Relaxed surfaces of CaMgHf2O6 (R-3)

Miller indices refer to the conventional cell with roughly a = 5.4 Å, c = 29.2 Å. A slab's termination, or an adsorbate's site, needn't be the most stable one. Unless it was free, the lattice is the bulk crystal's, which may come from another functional.

A (0001) slab (4 Ca, 8 Hf, 4 Mg and 24 O atoms), relaxed in r2SCAN:
40
Lattice="5.4275 0 0 -2.7137 4.7003 0 0 0 33.9196" pbc="T T F"
Mg 0 0 8.039
O 0.896 1.646 8.375
O -1.736 3.101 8.375
O 0.84 4.653 8.375
Hf 2.714 1.567 9.286
Hf 0 3.134 9.614
O 2.069 0.073 10.657
O 4.33 1.755 10.657
O 1.743 2.872 10.657
Ca 0 0 11.653
Ca 2.714 1.567 12.487
O 0.646 1.452 13.451
O -1.779 3.415 13.451
O 1.133 4.534 13.451
Hf 0 3.134 14.344
Hf 0 0 14.909
O -0.793 1.692 15.766
O 1.645 3.168 15.766
O -0.852 4.541 15.766
Mg 2.714 1.567 16.623
Mg 0 3.134 17.297
O 3.566 0.159 18.153
O 1.069 1.532 18.153
O 3.506 3.009 18.153
Hf 0 0 19.01
Hf 2.714 1.567 19.576
O 1.58 0.167 20.468
O 4.493 1.285 20.468
O 2.068 3.248 20.468
Ca 0 3.134 21.432
Ca 0 0 22.267
O 0.971 1.828 23.263
O -1.616 2.945 23.263
O 0.645 4.627 23.263
Hf 2.714 1.567 24.305
Hf 0 3.134 24.633
O 1.874 0.047 25.544
O 4.45 1.599 25.544
O 1.817 3.054 25.544
Mg 0 0 25.88
